Relaxed crystal structures

BaHfWO6 (Cmmm), relaxed in r2SCAN:
{"group": "Cmmm", "cell": {"a": 6.139, "b": 7.817, "c": 6.932}, "sites": [["Ba", "2a", 0, 0, 0], ["Hf", "2c", 0.5, 0, 0.5], ["W", "2d", 0, 0, 0.5], ["O", "4j", 0, 0.239, 0.5], ["O", "8o", 0.2325, 0, 0.3079]]}

BaHfWO6 (Pna21), relaxed in r2SCAN:
{"group": "Pna2_1", "cell": {"a": 10.916, "b": 5.957, "c": 7.846}, "sites": [["Ba", "4a", 0.4717, 0.0306, 0.25], ["W", "4a", 0.3545, 0.5421, 0.5001], ["Hf", "4a", 0.3556, 0.5378, 0.9963], ["O", "4a", 0.2919, 0.8408, 0.4661], ["O", "4a", 0.2871, 0.8731, 0.0283], ["O", "4a", 0.5191, 0.7071, 0.4754], ["O", "4a", 0.5328, 0.7014, 0.0256], ["O", "4a", 0.6401, 0.3897, 0.238], ["O", "4a", 0.351, 0.5008, 0.2606]]}

BaHfWO6 (P-1), relaxed in r2SCAN:
{"group": "P-1", "cell": {"a": 5.685, "b": 5.282, "c": 9.451, "alpha": 79.63, "beta": 80.78, "gamma": 88.65}, "sites": [["Hf", "1a", 0, 0, 0], ["Hf", "1e", 0.5, 0.5, 0], ["Ba", "2i", 0.8077, 0.5357, 0.3108], ["W", "2i", 0.2546, 0.0544, 0.3193], ["O", "2i", -0.003, 1.0585, 0.2273], ["O", "2i", 0.4942, 0.2483, 0.2099], ["O", "2i", 0.155, 0.2221, 0.4618], ["O", "2i", 0.3576, 0.7508, 0.3959], ["O", "2i", 0.2915, 0.2418, 0.934], ["O", "2i", 0.198, 0.6885, 1.0761]]}

BaHfWO6 (P-1), relaxed in r2SCAN:
{"group": "P-1", "cell": {"a": 5.407, "b": 5.446, "c": 36.432, "alpha": 93.25, "beta": 90.83, "gamma": 90.09}, "sites": [["Hf", "2i", 0.0586, 0.1837, 0.0375], ["Hf", "2i", 0.4494, 0.6858, 0.0374], ["Hf", "2i", 0.9452, 0.7141, 0.0964], ["Hf", "2i", 0.5743, 0.2187, 0.0971], ["Ba", "2i", 0.6946, 0.8761, 0.1834], ["Ba", "2i", 0.7302, 0.4068, 0.2719], ["Ba", "2i", 0.239, 0.4476, 0.364], ["Ba", "2i", 0.2455, 0.9832, 0.4544], ["W", "2i", 0.2149, 0.4056, 0.1777], ["W", "2i", 0.2189, 0.9096, 0.2745], ["W", "2i", 0.7374, 0.945, 0.3629], ["W", "2i", 0.7464, 0.483, 0.4549], ["O", "2i", 0.3382, 0.3409, 0.0099], ["O", "2i", 0.1644, 0.8406, 0.0096], ["O", "2i", 0.7689, 0.4234, 0.059], ["O", "2i", 0.7451, 0.9218, 0.0584], ["O", "2i", 0.242, 0.4786, 0.0756], ["O", "2i", 0.2741, 0.9779, 0.0751], ["O", "2i", 0.684, 0.5486, 0.1246], ["O", "2i", 0.8371, 0.0437, 0.1238], ["O", "2i", 0.362, 0.1758, 0.1484], ["O", "2i", 0.137, 0.6673, 0.1523], ["O", "2i", 0.433, 0.5095, 0.2117], ["O", "2i", 0.9591, 0.2954, 0.2019], ["O", "2i", 0.4497, 0.0299, 0.2464], ["O", "2i", -0.0327, 0.7975, 0.2464], ["O", "2i", 0.345, 0.6676, 0.2998], ["O", "2i", 0.1018, 0.1538, 0.3037], ["O", "2i", 0.8504, 0.6897, 0.3355], ["O", "2i", 0.608, 0.1706, 0.3349], ["O", "2i", 0.9824, 0.0762, 0.3907], ["O", "2i", 0.5012, 0.8387, 0.3915], ["O", "2i", 0.9861, 0.5905, 0.427], ["O", "2i", 0.5029, 0.352, 0.4269], ["O", "2i", 0.8688, 0.2532, 0.4828], ["O", "2i", 0.6281, 0.7347, 0.4825]]}

BaHfWO6 (P-1), relaxed in r2SCAN:
{"group": "P-1", "cell": {"a": 5.475, "b": 5.47, "c": 36.187, "alpha": 88.1, "beta": 85.92, "gamma": 89.14}, "sites": [["Hf", "2i", 0.4258, 0.2408, 0.0301], ["Hf", "2i", 0.0438, 0.7423, 0.0298], ["Hf", "2i", 0.5386, 0.5468, 0.1044], ["Hf", "2i", 0.903, 0.0516, 0.1046], ["Ba", "2i", 0.9219, 0.5853, 0.186], ["Ba", "2i", 0.8571, 0.0547, 0.2707], ["Ba", "2i", 0.3123, 0.0288, 0.3647], ["Ba", "2i", 0.2716, 0.5096, 0.454], ["W", "2i", 0.405, 0.0648, 0.1708], ["W", "2i", 0.3635, 0.5504, 0.2763], ["W", "2i", 0.8139, 0.5305, 0.3622], ["W", "2i", 0.7705, 0.0094, 0.4555], ["O", "2i", 0.7296, 0.0284, 0.0063], ["O", "2i", 0.7623, 0.5231, 0.0066], ["O", "2i", 0.125, 0.0798, 0.0574], ["O", "2i", 0.3012, 0.5735, 0.0609], ["O", "2i", 0.7967, 0.7456, 0.0752], ["O", "2i", 0.5938, 0.2227, 0.0777], ["O", "2i", 0.1688, 0.9174, 0.1357], ["O", "2i", 0.827, 0.3694, 0.128], ["O", "2i", 0.6237, 0.85, 0.1418], ["O", "2i", 0.338, 0.3751, 0.1533], ["O", "2i", 0.6507, 0.1276, 0.1992], ["O", "2i", 0.1959, 0.9631, 0.2075], ["O", "2i", 0.6234, 0.6538, 0.2482], ["O", "2i", 0.1438, 0.4353, 0.2478], ["O", "2i", 0.4712, 0.3061, 0.3047], ["O", "2i", 0.2244, 0.7968, 0.3014], ["O", "2i", 0.9553, 0.2997, 0.3342], ["O", "2i", 0.7057, 0.7781, 0.3344], ["O", "2i", 0.0367, 0.642, 0.3907], ["O", "2i", 0.5636, 0.4055, 0.3904], ["O", "2i", 0.0209, 0.1349, 0.4275], ["O", "2i", 0.5457, 0.8968, 0.4275], ["O", "2i", 0.8818, 0.7635, 0.4833], ["O", "2i", 0.6336, 0.2432, 0.4834]]}

BaHfWO6 (P-1), relaxed in r2SCAN:
{"group": "P-1", "cell": {"a": 5.647, "b": 5.718, "c": 35.615, "alpha": 89.07, "beta": 91.2, "gamma": 90.24}, "sites": [["Hf", "2i", 0.3928, 0.1365, 0.0359], ["Hf", "2i", 0.1166, 0.6339, 0.0363], ["Hf", "2i", 0.626, 0.4339, 0.1081], ["Hf", "2i", 0.8916, -0.0705, 0.1057], ["Ba", "2i", 0.6937, 0.0244, 0.194], ["Ba", "2i", 0.7227, 0.5201, 0.2777], ["Ba", "2i", 0.2329, 0.5132, 0.3678], ["Ba", "2i", 0.2441, 0.0045, 0.4556], ["W", "2i", 0.2197, 0.5413, 0.1837], ["W", "2i", 0.217, 0.0212, 0.2813], ["W", "2i", 0.7324, 0.0131, 0.3664], ["W", "2i", 0.7443, 0.5043, 0.4563], ["O", "2i", 0.6308, 0.1818, -0.0073], ["O", "2i", 0.8648, 0.6792, -0.0064], ["O", "2i", 0.162, -0.057, 0.0681], ["O", "2i", 0.353, 0.4416, 0.0687], ["O", "2i", 0.8594, 0.6045, 0.0757], ["O", "2i", 0.6623, 0.1111, 0.0739], ["O", "2i", 0.6417, 0.7431, 0.1345], ["O", "2i", 0.8636, 0.2267, 0.1361], ["O", "2i", 0.3792, 0.3361, 0.1557], ["O", "2i", 0.106, 0.7832, 0.1565], ["O", "2i", 0.4291, 0.6527, 0.2169], ["O", "2i", 0.9919, 0.4146, 0.2112], ["O", "2i", 0.4376, 0.1549, 0.2531], ["O", "2i", 0.9828, 0.904, 0.2531], ["O", "2i", 0.3524, 0.7874, 0.3077], ["O", "2i", 0.0917, 0.2455, 0.3089], ["O", "2i", 0.8548, 0.7873, 0.3387], ["O", "2i", 0.6005, 0.243, 0.3387], ["O", "2i", 0.9645, 0.1345, 0.3948], ["O", "2i", 0.5076, 0.8863, 0.3948], ["O", "2i", 0.9703, 0.6315, 0.4282], ["O", "2i", 0.511, 0.3827, 0.4282], ["O", "2i", 0.8738, 0.2735, 0.484], ["O", "2i", 0.6221, 0.7297, 0.484]]}

BaHfWO6 (Pc), relaxed in r2SCAN:
{"group": "Pc", "cell": {"a": 5.625, "b": 35.495, "c": 5.695, "beta": 89.93}, "sites": [["Hf", "2a", 0.14, 0.0332, 0.402], ["Hf", "2a", 0.6391, 0.0333, 0.1135], ["Hf", "2a", 0.4484, 0.1052, 0.6164], ["Hf", "2a", 0.9429, 0.103, 0.892], ["Ba", "2a", 0.0441, 0.1916, 0.6796], ["Ba", "2a", 0.5464, 0.2761, 0.6948], ["Ba", "2a", 0.5483, 0.3668, 0.1936], ["Ba", "2a", 0.0482, 0.4553, 0.1933], ["W", "2a", 0.5584, 0.1816, 0.204], ["W", "2a", 0.0477, 0.2792, 0.1896], ["W", "2a", 0.048, 0.3658, 0.6933], ["W", "2a", 0.5482, 0.4556, 0.6934], ["O", "2a", 0.8107, 0.0056, 0.3942], ["O", "2a", 0.3112, 0.0061, 0.1175], ["O", "2a", 0.9471, 0.0666, 0.1699], ["O", "2a", 0.4478, 0.0667, 0.3468], ["O", "2a", 0.6147, 0.0718, 0.8515], ["O", "2a", 0.1193, 0.0702, 0.6675], ["O", "2a", 0.761, 0.132, 0.6368], ["O", "2a", 0.2458, 0.1334, 0.8526], ["O", "2a", 0.3497, 0.153, 0.3668], ["O", "2a", 0.8019, 0.1543, 0.0942], ["O", "2a", 0.6738, 0.2147, 0.4086], ["O", "2a", 0.4324, 0.2092, 0.9754], ["O", "2a", 0.1784, 0.2512, 0.4138], ["O", "2a", 0.9275, 0.2512, 0.9595], ["O", "2a", 0.8136, 0.3061, 0.3197], ["O", "2a", 0.2778, 0.3072, 0.0622], ["O", "2a", 0.8165, 0.3377, 0.8181], ["O", "2a", 0.2782, 0.3377, 0.5666], ["O", "2a", 0.1728, 0.394, 0.9212], ["O", "2a", 0.9234, 0.3941, 0.4656], ["O", "2a", 0.6732, 0.4276, 0.9223], ["O", "2a", 0.423, 0.4276, 0.4646], ["O", "2a", 0.3173, 0.4837, 0.8182], ["O", "2a", 0.7791, 0.4836, 0.5685]]}

BaHfWO6 (P-1), relaxed in r2SCAN:
{"group": "P-1", "cell": {"a": 5.718, "b": 5.605, "c": 36.16, "alpha": 92.21, "beta": 87.73, "gamma": 89.95}, "sites": [["Hf", "2i", 0.1166, 0.1345, 0.036], ["Hf", "2i", 0.6154, 0.6335, 0.0368], ["Hf", "2i", 0.3374, 0.8985, 0.109], ["Hf", "2i", 0.8588, 0.4066, 0.1091], ["Ba", "2i", 0.0759, 0.6749, 0.1977], ["Ba", "2i", 0.5553, 0.6949, 0.2791], ["Ba", "2i", 0.5327, 0.2174, 0.3694], ["Ba", "2i", 0.0111, 0.239, 0.4559], ["W", "2i", 0.58, 0.1706, 0.1811], ["W", "2i", 0.0538, 0.1966, 0.2851], ["W", "2i", 0.0333, 0.7169, 0.3672], ["W", "2i", 0.5108, 0.7393, 0.4571], ["O", "2i", 0.8693, 0.8801, 0.0229], ["O", "2i", 0.3696, 0.3809, 0.0223], ["O", "2i", 0.3626, 0.8874, 0.0503], ["O", "2i", 0.8622, 0.3873, 0.0503], ["O", "2i", 0.1031, 0.1501, 0.0943], ["O", "2i", 0.6004, 0.6483, 0.0963], ["O", "2i", 0.5953, 0.1551, 0.124], ["O", "2i", 0.0939, 0.6567, 0.1229], ["O", "2i", 0.8476, 0.3418, 0.167], ["O", "2i", 0.319, -0.0067, 0.167], ["O", "2i", 0.699, 0.9568, 0.2103], ["O", "2i", 0.4462, 0.3991, 0.2102], ["O", "2i", 0.1864, 0.9622, 0.2573], ["O", "2i", 0.9354, 0.4172, 0.2573], ["O", "2i", 0.279, 0.3382, 0.311], ["O", "2i", 0.8155, 0.0678, 0.311], ["O", "2i", 0.2682, 0.84, 0.3399], ["O", "2i", 0.8119, 0.5803, 0.3399], ["O", "2i", 0.1496, 0.4953, 0.3954], ["O", "2i", 0.9028, 0.9525, 0.3954], ["O", "2i", 0.6415, 0.5017, 0.4293], ["O", "2i", 0.3941, 0.963, 0.4293], ["O", "2i", 0.7327, 0.8732, 0.4843], ["O", "2i", 0.2753, 0.619, 0.4843]]}

BaHfWO6 (P-1), relaxed in r2SCAN:
{"group": "P-1", "cell": {"a": 5.807, "b": 5.547, "c": 18.231, "alpha": 94.43, "beta": 94.63, "gamma": 89.82}, "sites": [["Hf", "2i", 0.1302, 0.8867, 0.073], ["Hf", "2i", 0.6515, 0.3951, 0.0711], ["Ba", "2i", 0.9356, 0.6849, 0.2486], ["Ba", "2i", 0.4766, 0.7266, 0.4074], ["W", "2i", 0.4285, 0.1785, 0.2148], ["W", "2i", 0.9811, 0.2303, 0.4241], ["O", "2i", 0.8816, 0.1314, 0.0427], ["O", "2i", 0.3843, 0.6341, 0.0469], ["O", "2i", 0.3977, 0.1497, 0.1016], ["O", "2i", 0.8978, 0.6466, 0.0992], ["O", "2i", 0.6827, 0.345, 0.1866], ["O", "2i", 0.1597, 0.9957, 0.188], ["O", "2i", 0.5689, 0.9696, 0.2727], ["O", "2i", 0.3187, 0.4179, 0.2726], ["O", "2i", 0.0922, 0.9915, 0.367], ["O", "2i", 0.8405, 0.4402, 0.3672], ["O", "2i", 0.2221, 0.3862, 0.4746], ["O", "2i", 0.7658, 0.1005, 0.4749]]}

BaHfWO6 (Pnma), relaxed in r2SCAN:
{"group": "Pnma", "cell": {"a": 9.22, "b": 7.48, "c": 8.523}, "sites": [["Ba", "4c", 0.2023, 0.25, 0.7048], ["Hf", "4a", 0, 0, 0], ["W", "4c", 0.3438, 0.25, 0.1419], ["O", "4c", -0.0272, 0.25, 0.5077], ["O", "4c", -0.0296, 0.25, 0.9087], ["O", "8d", 0.2075, 0.0762, 0.0743], ["O", "8d", 0.9057, 0.0768, 0.2126]]}

BaHfWO6 (Pnnm), relaxed in r2SCAN:
{"group": "Pnnm", "cell": {"a": 6.072, "b": 10.606, "c": 7.898}, "sites": [["Ba", "4e", 0, 0, 0.2483], ["Hf", "4g", 0.0469, 0.3541, 0], ["W", "4g", 0.4456, 0.8491, 0], ["O", "4g", 0.1325, 0.8109, 0], ["O", "4g", 0.2089, 0.5306, 0], ["O", "4g", 0.3118, 0.0393, 0], ["O", "4g", 0.396, 0.2955, 0], ["O", "8h", 0.0823, 0.3506, 0.2615]]}

BaHfWO6 (P212121), relaxed in r2SCAN:
{"group": "P2_12_12_1", "cell": {"a": 5.177, "b": 5.326, "c": 18.678}, "sites": [["Ba", "4a", 0.1517, 0.0482, 0.0678], ["Hf", "4a", 0.2102, 0.5969, 0.2406], ["W", "4a", 0.2031, 0.9747, 0.8705], ["O", "4a", 0.0141, 0.8341, 0.3247], ["O", "4a", 0.0443, 0.1193, 0.774], ["O", "4a", 0.0987, 0.3067, 0.3097], ["O", "4a", 0.1094, 0.3131, 0.6366], ["O", "4a", 0.1181, 0.2482, 0.9228], ["O", "4a", 0.1534, 0.1725, 0.4472]]}

BaHfWO6 (P-1), relaxed in r2SCAN:
{"group": "P-1", "cell": {"a": 5.31, "b": 5.37, "c": 37.08, "alpha": 95.49, "beta": 91, "gamma": 90.04}, "sites": [["Hf", "2i", 0.3355, 0.573, 0.0404], ["Hf", "2i", 0.7692, 0.0658, 0.0286], ["Hf", "2i", 0.8818, 0.5107, 0.0987], ["Hf", "2i", 0.4455, 1.0236, 0.1087], ["Ba", "2i", 0.4879, 0.6063, 0.1874], ["Ba", "2i", 1.0055, 0.5994, 0.2711], ["Ba", "2i", 0.9844, 0.1497, 0.3641], ["Ba", "2i", 0.4897, 0.2187, 0.4541], ["W", "2i", 0.954, 0.1154, 0.1664], ["W", "2i", 0.4943, 0.1424, 0.2764], ["W", "2i", 0.4944, 0.6521, 0.3619], ["W", "2i", 0.9936, 0.7141, 0.4549], ["O", "2i", 0.4638, 0.2611, 0.0038], ["O", "2i", 0.1004, 0.8517, 0.0224], ["O", "2i", 1.0041, 0.3669, 0.0471], ["O", "2i", 0.6364, 0.8058, 0.0648], ["O", "2i", 0.5671, 0.2926, 0.0729], ["O", "2i", 0.2064, 0.7214, 0.0919], ["O", "2i", 0.1243, 0.2554, 0.1177], ["O", "2i", 0.7536, 0.8193, 0.133], ["O", "2i", 0.6849, 0.287, 0.1406], ["O", "2i", 0.2672, 0.9707, 0.1612], ["O", "2i", 0.8272, 0.9676, 0.2029], ["O", "2i", 0.0224, 0.4055, 0.1933], ["O", "2i", 0.5528, 0.402, 0.2511], ["O", "2i", 0.3364, 0.9049, 0.2484], ["O", "2i", 0.7792, 0.0286, 0.2949], ["O", "2i", 0.2846, 0.2669, 0.3101], ["O", "2i", 0.757, 0.5414, 0.3356], ["O", "2i", 0.2598, 0.7747, 0.3337], ["O", "2i", 0.6052, 0.9061, 0.392], ["O", "2i", 0.3799, 0.42, 0.3887], ["O", "2i", 0.1109, 0.9348, 0.4267], ["O", "2i", 0.8834, 0.4439, 0.4278], ["O", "2i", 0.2419, 0.6226, 0.4834], ["O", "2i", 0.7465, 0.8523, 0.4816]]}
